Relaxed structures from a DFT study of interstitial Fe at the extrinsic stacking fault on (111) in Si (Fd-3m)

They can include metastable forms, forms that only their symmetry keeps from distorting, and reference structures, such as a clean host or a free molecule. Many lattices were held, and may come from another functional. Learned potentials proposed many of the starting structures, and made any amorphous part.

A periodic cell with the fault and a point defect at one site (1 Fe and 240 Si atoms, net moment 2 μB), relaxed in r2SCAN:
241
Lattice="11.54 -6.6626 0 0 13.3252 0 0 0 31.4439" pbc="T T T"
Si 9.616 -3.333 2.339
Si 3.845 -0.001 2.339
Si 7.692 -0.001 2.339
Si 1.923 3.33 2.339
Si 5.768 3.33 2.339
Si 9.615 3.33 2.338
Si -0.001 6.661 2.339
Si 3.845 6.661 2.339
Si 7.692 6.662 2.338
Si 11.539 6.662 2.339
Si 1.922 9.993 2.338
Si 5.768 9.993 2.339
Si 5.768 -1.111 3.123
Si 9.615 -1.111 3.122
Si -0.001 2.22 3.123
Si 3.846 2.22 3.124
Si 7.692 2.22 3.122
Si 11.538 2.22 3.122
Si 1.922 5.551 3.123
Si 5.769 5.551 3.123
Si 9.615 5.551 3.123
Si 3.845 8.883 3.123
Si 7.692 8.883 3.122
Si 1.922 12.214 3.123
Si 7.691 -4.441 5.475
Si 11.539 -4.441 5.477
Si 1.922 -1.11 5.477
Si 5.768 -1.11 5.477
Si 9.615 -1.11 5.477
Si 3.845 2.221 5.478
Si 7.691 2.221 5.477
Si 11.538 2.221 5.475
Si 1.922 5.552 5.477
Si 5.768 5.552 5.477
Si 9.615 5.552 5.477
Si 3.845 8.884 5.477
Si 9.615 -5.551 6.259
Si 3.845 -2.22 6.262
Si 7.691 -2.22 6.259
Si 11.538 -2.22 6.262
Si 1.922 1.111 6.261
Si 5.768 1.111 6.262
Si 9.615 1.111 6.259
Si 3.845 4.442 6.262
Si 7.692 4.442 6.262
Si 11.538 4.442 6.259
Si 1.921 7.773 6.259
Si 5.769 7.773 6.259
Si 9.615 -5.549 8.612
Si 3.845 -2.219 8.617
Si 7.69 -2.219 8.613
Si 11.538 -2.219 8.617
Si 1.921 1.112 8.616
Si 5.768 1.112 8.616
Si 9.614 1.113 8.613
Si 3.845 4.443 8.616
Si 7.691 4.443 8.617
Si 11.538 4.443 8.613
Si 1.92 7.774 8.612
Si 5.769 7.775 8.613
Si 11.537 -6.661 9.395
Si 5.769 -3.331 9.398
Si 9.613 -3.328 9.397
Si 3.845 0.002 9.401
Si 7.692 0.002 9.397
Si 11.536 0.003 9.397
Si 1.923 3.333 9.4
Si 5.768 3.333 9.401
Si 9.616 3.333 9.398
Si 3.845 6.666 9.395
Si 7.693 6.666 9.397
Si 1.921 9.994 9.397
Si 5.77 -3.331 11.75
Si 9.611 -3.327 11.749
Si 7.692 0.002 11.749
Si 11.535 0.005 11.749
Si 9.618 3.334 11.75
Si 3.844 6.67 11.746
Si 7.693 6.668 11.749
Si 11.533 6.664 11.746
Si 1.92 9.994 11.749
Si 3.844 0.002 11.754
Si 1.922 3.333 11.754
Si 5.768 3.335 11.754
Si 7.692 -4.439 12.544
Si 11.533 -4.44 12.529
Si 5.771 -1.111 12.533
Si 9.614 -1.107 12.541
Si 3.846 2.222 12.547
Si 7.695 2.224 12.533
Si 11.539 2.223 12.544
Si 1.92 5.56 12.528
Si 5.768 5.561 12.529
Si 9.613 5.554 12.54
Si 3.845 8.89 12.54
Si 1.916 12.215 12.53
Si 7.691 -4.439 14.919
Si 11.526 -4.437 14.899
Si 5.771 -1.114 14.904
Si 9.612 -1.105 14.916
Si 3.843 2.226 14.927
Si 7.699 2.226 14.904
Si 11.538 2.225 14.919
Si 1.915 5.567 14.898
Si 5.772 5.566 14.899
Si 9.614 5.555 14.914
Si 3.845 8.889 14.914
Si 1.915 12.211 14.899
Si 5.768 -3.33 15.708
Si 9.612 -3.325 15.705
Si -0.001 0.007 15.689
Si 3.84 -0.016 15.679
Si 7.685 0.007 15.693
Si 11.535 0.004 15.705
Si 1.903 3.347 15.673
Si 5.782 3.349 15.679
Si 9.617 3.336 15.707
Si 3.843 6.665 15.688
Si 7.692 6.665 15.706
Si 1.922 9.997 15.707
Si 3.805 -0.092 18.024
Si 7.681 0.012 18.042
Si 1.906 3.356 18.017
Si 5.812 3.418 18.024
Si 3.83 6.698 18.035
Si 11.511 6.668 18.037
Si 5.787 -3.339 18.062
Si 9.621 -3.323 18.058
Si 11.537 -0.008 18.059
Si 9.633 3.326 18.061
Si 7.688 6.655 18.06
Si 1.925 10.004 18.061
Fe 3.844 2.225 18.455
Si 9.6 -5.544 18.844
Si 7.697 -2.208 18.846
Si 9.611 1.106 18.846
Si 1.908 7.785 18.843
Si 5.768 7.768 18.843
Si 0.005 11.116 18.843
Si 1.884 1.027 18.889
Si 5.781 1.093 18.9
Si 0.008 4.436 18.865
Si 7.724 4.44 18.87
Si 3.89 4.536 18.889
Si 3.863 11.071 18.872
Si 9.621 -5.556 21.22
Si 3.852 -2.222 21.239
Si 7.7 -2.222 21.223
Si 1.916 1.093 21.249
Si 9.621 1.107 21.223
Si 0.006 4.439 21.234
Si 7.697 4.439 21.237
Si 3.858 4.458 21.248
Si 1.929 7.773 21.219
Si 5.773 7.771 21.219
Si 0.004 11.104 21.22
Si 5.796 1.095 21.26
Si 5.778 -3.335 22.012
Si 9.62 -3.336 22.011
Si 3.854 -0.001 22.023
Si 7.717 -0.013 22.037
Si 1.931 3.328 22.009
Si 5.776 3.326 22.02
Si 9.624 3.328 22.012
Si 0.007 6.664 22.011
Si 3.852 6.675 22.029
Si 7.697 6.664 22.012
Si 11.532 6.652 22.029
Si 1.924 9.992 22.012
Si 5.775 -3.334 24.366
Si 9.62 -3.334 24.366
Si 3.85 -0.004 24.373
Si 7.705 -0.006 24.384
Si 1.928 3.328 24.364
Si 5.773 3.329 24.371
Si 9.621 3.328 24.366
Si 0.004 6.661 24.365
Si 3.849 6.669 24.378
Si 7.695 6.662 24.366
Si 11.536 6.658 24.378
Si 1.925 9.992 24.366
Si 1.926 5.55 25.15
Si 7.697 -4.444 25.152
Si 5.775 -1.114 25.154
Si 9.627 -1.116 25.158
Si 0.003 2.22 25.15
Si 3.85 2.218 25.152
Si 7.698 2.219 25.153
Si 9.614 5.547 25.156
Si 5.773 5.552 25.152
Si 0.003 8.881 25.152
Si 3.85 8.888 25.156
Si 1.924 12.212 25.153
Si 7.695 -4.444 27.506
Si 5.772 -1.114 27.508
Si 9.622 -1.115 27.511
Si 0.002 2.219 27.505
Si 3.848 2.219 27.506
Si 7.696 2.219 27.507
Si 1.925 5.55 27.505
Si 9.615 5.549 27.509
Si 5.771 5.551 27.506
Si 0.001 8.881 27.506
Si 3.848 8.884 27.509
Si 1.924 12.212 27.507
Si 3.848 -2.221 28.293
Si 7.696 -2.223 28.291
Si 1.924 1.108 28.29
Si 5.772 1.108 28.289
Si 9.619 1.108 28.291
Si 0.004 4.438 28.293
Si 3.848 4.44 28.29
Si 7.693 4.439 28.292
Si 1.925 7.771 28.289
Si 5.771 7.772 28.29
Si 9.618 7.771 28.29
Si 0 11.102 28.291
Si 3.846 -2.222 30.646
Si 7.693 -2.223 30.645
Si 1.923 1.108 30.644
Si 5.77 1.109 30.644
Si 9.617 1.108 30.645
Si 0.001 4.439 30.646
Si 3.846 4.44 30.644
Si 7.692 4.44 30.646
Si 1.923 7.771 30.644
Si 5.77 7.772 30.645
Si 9.617 7.771 30.644
Si -0.001 11.102 30.645
Si 9.617 -3.333 31.428
Si 3.846 -0.001 31.429
Si 7.693 -0.002 31.428
Si 1.924 3.329 31.429
Si 5.769 3.329 31.429
Si 9.616 3.329 31.428
Si 0 6.661 31.429
Si 3.846 6.661 31.428
Si 7.693 6.661 31.428
Si 1.923 9.992 31.428
Si 5.77 9.993 31.429
Si 0 13.323 31.429

A periodic cell with the fault and a point defect at one site (1 Fe and 240 Si atoms, net moment 2 μB), relaxed in r2SCAN:
241
Lattice="11.54 -6.6626 0 0 13.3252 0 0 0 31.4439" pbc="T T T"
Fe 1.923 1.111 1.554
Si 9.618 -3.333 2.33
Si 3.875 -0.016 2.35
Si 7.699 0.003 2.335
Si 11.535 0.002 2.335
Si 5.768 3.33 2.331
Si 9.617 3.326 2.336
Si 1.923 3.364 2.35
Si 11.513 6.647 2.35
Si 3.852 6.666 2.335
Si 7.688 6.665 2.335
Si 1.923 9.997 2.33
Si 5.77 9.989 2.335
Si 7.696 -4.441 3.123
Si 11.536 -4.438 3.127
Si 5.789 -1.121 3.131
Si 9.618 -1.114 3.123
Si 3.851 2.224 3.127
Si 7.69 2.222 3.123
Si 5.769 5.549 3.123
Si 9.599 5.542 3.131
Si 1.924 5.575 3.131
Si 0.003 8.886 3.123
Si 3.844 8.887 3.122
Si 1.924 12.21 3.127
Si 7.695 -4.442 5.478
Si 1.923 -1.103 5.479
Si 5.769 -1.11 5.486
Si 9.617 -1.112 5.478
Si 0.007 2.217 5.479
Si 3.841 2.217 5.479
Si 7.692 2.221 5.479
Si 1.923 5.551 5.486
Si 5.769 5.551 5.478
Si 9.617 5.553 5.486
Si 0.001 8.885 5.478
Si 3.846 8.885 5.478
Si 9.62 -5.55 6.264
Si 3.843 -2.22 6.264
Si 7.695 -2.222 6.265
Si 1.924 1.111 6.271
Si 5.768 1.112 6.264
Si 9.617 1.11 6.263
Si 0 4.439 6.264
Si 3.848 4.439 6.265
Si 7.692 4.441 6.266
Si 1.924 7.775 6.265
Si 5.77 7.773 6.262
Si 0.004 11.106 6.264
Si 9.617 -5.552 8.62
Si 3.846 -2.221 8.62
Si 7.694 -2.222 8.621
Si 1.923 1.11 8.624
Si 5.77 1.111 8.62
Si 9.617 1.11 8.619
Si 0 4.441 8.62
Si 3.847 4.441 8.62
Si 7.693 4.441 8.621
Si 1.923 7.773 8.62
Si 5.77 7.772 8.619
Si 0 11.104 8.62
Si 5.77 -3.332 9.404
Si 9.617 -3.332 9.405
Si 0 -0.001 9.405
Si 3.847 -0.001 9.405
Si 7.694 0 9.404
Si 1.923 3.332 9.405
Si 5.77 3.331 9.405
Si 9.617 3.331 9.404
Si 0 6.662 9.404
Si 3.847 6.662 9.404
Si 7.693 6.663 9.404
Si 1.924 9.994 9.405
Si 5.77 -3.332 11.757
Si 9.616 -3.332 11.758
Si -0.001 -0.001 11.758
Si 3.847 -0.001 11.758
Si 7.693 0 11.758
Si 1.923 3.331 11.758
Si 5.77 3.331 11.759
Si 9.616 3.331 11.758
Si 0 6.662 11.757
Si 3.847 6.662 11.758
Si 7.693 6.662 11.758
Si 1.923 9.994 11.758
Si 7.693 -4.442 12.546
Si 1.923 -1.111 12.546
Si 5.77 -1.111 12.546
Si 9.617 -1.111 12.546
Si 0 2.22 12.546
Si 3.847 2.221 12.546
Si 7.693 2.22 12.546
Si 1.923 5.552 12.546
Si 5.77 5.552 12.546
Si 9.616 5.552 12.546
Si 0 8.883 12.546
Si 3.847 8.883 12.546
Si 7.694 -4.442 14.92
Si 1.924 -1.11 14.92
Si 5.77 -1.11 14.92
Si 9.617 -1.11 14.92
Si 0 2.221 14.92
Si 3.847 2.221 14.92
Si 7.694 2.221 14.92
Si 1.924 5.553 14.92
Si 5.77 5.552 14.92
Si 9.617 5.552 14.92
Si 0 8.884 14.92
Si 3.847 8.884 14.92
Si 5.77 -3.331 15.708
Si 9.617 -3.331 15.707
Si 0 0 15.708
Si 3.847 0 15.707
Si 7.694 0 15.707
Si 1.923 3.332 15.707
Si 5.77 3.331 15.708
Si 9.617 3.331 15.708
Si 0 6.663 15.707
Si 3.847 6.663 15.707
Si 7.693 6.663 15.707
Si 1.924 9.994 15.707
Si 5.771 -3.33 18.059
Si 9.617 -3.33 18.059
Si 0.001 0.001 18.059
Si 3.847 0.001 18.059
Si 7.694 0.001 18.059
Si 1.924 3.332 18.059
Si 5.771 3.332 18.059
Si 9.617 3.332 18.059
Si 0.001 6.664 18.059
Si 3.847 6.664 18.059
Si 7.694 6.664 18.059
Si 1.924 9.995 18.059
Si 9.617 -5.551 18.846
Si 3.847 -2.22 18.846
Si 7.694 -2.22 18.846
Si 1.924 1.111 18.846
Si 5.771 1.111 18.846
Si 9.617 1.111 18.847
Si 0.001 4.443 18.846
Si 3.847 4.443 18.846
Si 7.694 4.443 18.846
Si 1.924 7.774 18.846
Si 5.77 7.774 18.847
Si 0 11.105 18.846
Si 9.617 -5.551 21.22
Si 3.847 -2.219 21.22
Si 7.694 -2.219 21.22
Si 1.924 1.112 21.22
Si 5.771 1.112 21.22
Si 9.617 1.112 21.221
Si 0.001 4.443 21.22
Si 3.847 4.443 21.22
Si 7.694 4.444 21.22
Si 1.924 7.774 21.22
Si 5.77 7.775 21.221
Si 0 11.106 21.22
Si 5.771 -3.329 22.009
Si 9.617 -3.33 22.008
Si 0.001 0.002 22.008
Si 3.847 0.002 22.008
Si 7.694 0.002 22.009
Si 1.924 3.333 22.008
Si 5.771 3.333 22.008
Si 9.617 3.333 22.009
Si 0.001 6.664 22.009
Si 3.847 6.664 22.009
Si 7.694 6.664 22.009
Si 1.924 9.995 22.008
Si 5.77 -3.33 24.362
Si 9.616 -3.329 24.361
Si 0 0.002 24.362
Si 3.848 0.002 24.362
Si 7.693 0.002 24.363
Si 1.924 3.334 24.362
Si 5.771 3.334 24.361
Si 9.617 3.333 24.363
Si 0 6.664 24.362
Si 3.847 6.664 24.362
Si 7.694 6.664 24.363
Si 1.924 9.995 24.361
Si 7.694 -4.44 25.146
Si 1.924 -1.109 25.144
Si 5.77 -1.109 25.147
Si 9.617 -1.109 25.146
Si 0 2.223 25.144
Si 3.848 2.223 25.144
Si 7.694 2.223 25.147
Si 1.924 5.554 25.147
Si 5.77 5.554 25.147
Si 9.618 5.554 25.147
Si 0.001 8.885 25.146
Si 3.847 8.885 25.146
Si 7.693 -4.441 27.502
Si 11.534 -4.437 27.5
Si 5.769 -1.109 27.503
Si 9.616 -1.109 27.502
Si 3.854 2.226 27.5
Si 7.694 2.222 27.502
Si 1.923 5.552 27.503
Si 5.771 5.554 27.502
Si 9.618 5.554 27.503
Si 0 8.885 27.502
Si 3.847 8.884 27.501
Si 1.923 12.209 27.5
Si 9.616 -5.551 28.289
Si 3.847 -2.221 28.289
Si 7.693 -2.219 28.285
Si 1.924 1.112 28.263
Si 5.772 1.112 28.29
Si 9.617 1.112 28.286
Si 0 4.444 28.289
Si 3.848 4.444 28.29
Si 7.694 4.443 28.286
Si 1.924 7.774 28.285
Si 5.77 7.775 28.286
Si 0 11.105 28.289
Si 9.619 -5.544 30.645
Si 7.688 -2.217 30.64
Si 11.535 -2.225 30.645
Si 1.924 1.111 30.607
Si 5.768 1.119 30.646
Si 9.617 1.111 30.641
Si 3.852 4.437 30.645
Si 7.699 4.446 30.641
Si 1.923 7.768 30.64
Si 5.77 7.774 30.64
Si 0.008 11.104 30.645
Si 3.839 11.103 30.645
Si 5.766 -3.33 31.424
Si 9.61 -3.326 31.424
Si 3.852 -0.002 31.423
Si 7.691 0.004 31.424
Si 1.923 3.338 31.423
Si 5.777 3.336 31.424
Si 9.621 3.333 31.425
Si -0.001 6.66 31.425
Si 3.848 6.66 31.424
Si 7.696 6.667 31.425
Si 11.536 6.661 31.423
Si 1.924 9.987 31.424

A periodic cell with the fault and a point defect at one site (1 Fe and 240 Si atoms, net moment 2 μB), relaxed in r2SCAN:
241
Lattice="11.54 -6.6626 0 0 13.3252 0 0 0 31.4439" pbc="T T T"
Fe 2.887 1.668 1.159
Si 5.764 -3.317 2.338
Si 9.603 -3.328 2.346
Si 0.013 0.007 2.337
Si 7.706 0.016 2.331
Si 11.535 0.011 2.339
Si 9.621 3.345 2.34
Si 5.792 3.353 2.348
Si 3.866 6.676 2.331
Si 7.699 6.679 2.338
Si 1.913 9.978 2.346
Si 3.829 -0.033 2.362
Si 1.893 3.38 2.432
Si 7.682 -4.43 3.13
Si 11.517 -4.436 3.148
Si 5.783 -1.088 3.114
Si 9.618 -1.107 3.126
Si 7.705 2.232 3.128
Si 11.529 2.223 3.131
Si 1.933 5.598 3.125
Si 5.784 5.569 3.127
Si 9.621 5.567 3.123
Si 3.848 8.891 3.127
Si 1.912 12.187 3.146
Si 3.873 2.298 3.196
Si 11.521 -4.445 5.497
Si 5.763 -1.107 5.476
Si 9.61 -1.111 5.482
Si 3.834 2.206 5.52
Si 7.687 2.221 5.484
Si 11.531 2.217 5.486
Si 1.921 5.557 5.482
Si 5.765 5.55 5.483
Si 9.612 5.553 5.481
Si 3.841 8.882 5.483
Si 7.684 8.882 5.485
Si 1.91 12.202 5.497
Si 7.685 -2.221 6.264
Si 11.536 -2.218 6.265
Si 1.902 1.099 6.274
Si 5.769 1.106 6.28
Si 9.609 1.108 6.27
Si 3.841 4.44 6.271
Si 7.69 4.442 6.267
Si 11.527 4.435 6.277
Si 1.917 7.775 6.273
Si 5.762 7.771 6.27
Si 9.603 7.769 6.278
Si 3.844 11.103 6.267
Si 7.688 -2.221 8.621
Si 11.537 -2.22 8.621
Si 1.916 1.108 8.627
Si 5.771 1.108 8.632
Si 9.612 1.108 8.625
Si 3.843 4.444 8.625
Si 7.69 4.441 8.623
Si 11.532 4.439 8.63
Si 1.919 7.775 8.627
Si 5.765 7.772 8.625
Si 9.608 7.771 8.63
Si 3.845 11.104 8.622
Si 9.612 -3.331 9.405
Si 3.844 -0.001 9.407
Si 7.692 -0.003 9.413
Si 11.536 0 9.408
Si 1.92 3.331 9.406
Si 5.767 3.332 9.407
Si 9.61 3.329 9.411
Si 3.842 6.664 9.411
Si 7.686 6.661 9.412
Si 11.533 6.661 9.411
Si 1.92 9.995 9.408
Si 5.767 9.993 9.407
Si 9.613 -3.332 11.759
Si 3.844 -0.001 11.76
Si 7.692 -0.003 11.764
Si 11.537 -0.001 11.76
Si 1.92 3.331 11.759
Si 5.767 3.331 11.76
Si 9.612 3.329 11.763
Si 3.843 6.662 11.762
Si 7.689 6.66 11.763
Si 11.536 6.661 11.763
Si 1.921 9.994 11.761
Si 5.767 9.993 11.76
Si 11.537 -4.442 12.547
Si 5.767 -1.112 12.548
Si 9.615 -1.112 12.55
Si 3.844 2.22 12.547
Si 7.689 2.219 12.549
Si 11.538 2.22 12.547
Si 1.92 5.551 12.548
Si 9.613 5.55 12.549
Si 3.844 8.883 12.548
Si 7.691 8.883 12.548
Si 1.921 12.214 12.549
Si 5.766 5.551 12.55
Si 7.693 -4.442 14.921
Si 1.923 -1.111 14.921
Si 5.769 -1.111 14.921
Si 9.616 -1.111 14.922
Si -0.001 2.221 14.92
Si 3.846 2.221 14.92
Si 7.692 2.22 14.922
Si 1.922 5.552 14.921
Si 5.769 5.551 14.922
Si 9.616 5.551 14.922
Si -0.001 8.883 14.921
Si 3.846 8.883 14.921
Si 5.769 -3.332 15.708
Si 9.616 -3.332 15.708
Si -0.001 0 15.707
Si 3.846 0 15.708
Si 7.692 -0.001 15.707
Si 1.922 3.331 15.707
Si 5.769 3.33 15.708
Si 9.616 3.33 15.708
Si -0.001 6.662 15.708
Si 3.845 6.662 15.708
Si 7.692 6.662 15.708
Si 1.923 9.994 15.707
Si 5.771 -3.331 18.058
Si 9.618 -3.33 18.058
Si 0.002 0.001 18.057
Si 3.848 0.001 18.058
Si 7.694 0.001 18.058
Si 1.924 3.332 18.058
Si 5.771 3.332 18.059
Si 9.618 3.332 18.058
Si 0.001 6.663 18.058
Si 3.848 6.663 18.058
Si 7.694 6.664 18.058
Si 1.925 9.994 18.058
Si 9.618 -5.551 18.844
Si 3.848 -2.22 18.844
Si 7.694 -2.22 18.844
Si 1.925 1.111 18.846
Si 5.771 1.111 18.846
Si 9.618 1.111 18.845
Si 0.001 4.442 18.844
Si 3.848 4.442 18.844
Si 7.695 4.442 18.844
Si 1.924 7.773 18.844
Si 5.771 7.774 18.845
Si 0.002 11.105 18.843
Si 9.621 -5.55 21.216
Si 3.85 -2.219 21.218
Si 7.695 -2.219 21.216
Si 1.926 1.112 21.219
Si 5.774 1.111 21.219
Si 9.619 1.112 21.218
Si 0.003 4.444 21.217
Si 3.85 4.443 21.217
Si 7.698 4.444 21.216
Si 1.926 7.774 21.217
Si 5.773 7.775 21.218
Si 0.004 11.106 21.215
Si 5.773 -3.33 22.005
Si 9.619 -3.328 22.002
Si 0.003 0.001 22.005
Si 3.85 0.001 22.007
Si 7.697 0.001 22.007
Si 1.927 3.333 22.006
Si 5.775 3.334 22.003
Si 9.622 3.334 22.003
Si 0.003 6.664 22.005
Si 3.85 6.663 22.005
Si 7.698 6.665 22.003
Si 1.927 9.995 22.003
Si 5.774 -3.33 24.358
Si 9.619 -3.327 24.353
Si 0.004 0.001 24.358
Si 3.851 0.001 24.36
Si 7.698 0 24.361
Si 1.927 3.333 24.358
Si 5.778 3.335 24.354
Si 9.624 3.334 24.354
Si 0.004 6.665 24.358
Si 3.851 6.662 24.357
Si 7.7 6.666 24.355
Si 1.929 9.994 24.355
Si 7.699 -4.439 25.141
Si 1.928 -1.112 25.14
Si 5.774 -1.11 25.145
Si 9.623 -1.109 25.145
Si 0 2.224 25.134
Si 3.855 2.225 25.138
Si 7.703 2.224 25.136
Si 1.926 5.554 25.143
Si 5.779 5.556 25.136
Si 9.621 5.554 25.143
Si 0.006 8.886 25.141
Si 3.851 8.883 25.139
Si 7.703 -4.438 27.496
Si 1.93 -1.107 27.495
Si 5.775 -1.111 27.501
Si 9.626 -1.108 27.502
Si 0.002 2.227 27.487
Si 3.869 2.234 27.492
Si 7.708 2.227 27.488
Si 1.927 5.556 27.498
Si 5.784 5.561 27.489
Si 9.622 5.554 27.499
Si 0.009 8.888 27.496
Si 3.854 8.884 27.493
Si 1.938 1.127 28.246
Si 9.624 -5.55 28.282
Si 3.85 -2.224 28.284
Si 7.701 -2.218 28.284
Si 5.79 1.116 28.269
Si 9.627 1.114 28.281
Si 0.008 4.44 28.29
Si 7.699 4.443 28.285
Si 3.862 4.457 28.268
Si 1.931 7.776 28.282
Si 5.78 7.779 28.279
Si 0.006 11.108 28.283
Si 7.693 -2.222 30.64
Si 1.9 1.035 30.57
Si 5.796 1.107 30.618
Si 9.63 1.101 30.636
Si 7.691 4.429 30.643
Si 11.527 4.428 30.638
Si 3.86 4.472 30.619
Si 1.924 7.768 30.639
Si 5.783 7.774 30.634
Si 9.606 7.764 30.638
Si 3.838 11.061 30.64
Si 11.528 -2.242 30.652
Si 3.879 -0.046 31.334
Si 9.605 -3.345 31.435
Si 7.709 -0.001 31.42
Si 5.758 3.327 31.428
Si 9.612 3.317 31.428
Si 1.944 3.368 31.403
Si 11.52 6.643 31.417
Si 0.008 6.65 31.427
Si 3.858 6.682 31.419
Si 7.691 6.652 31.426
Si 1.906 9.983 31.435
Si 5.776 9.986 31.427
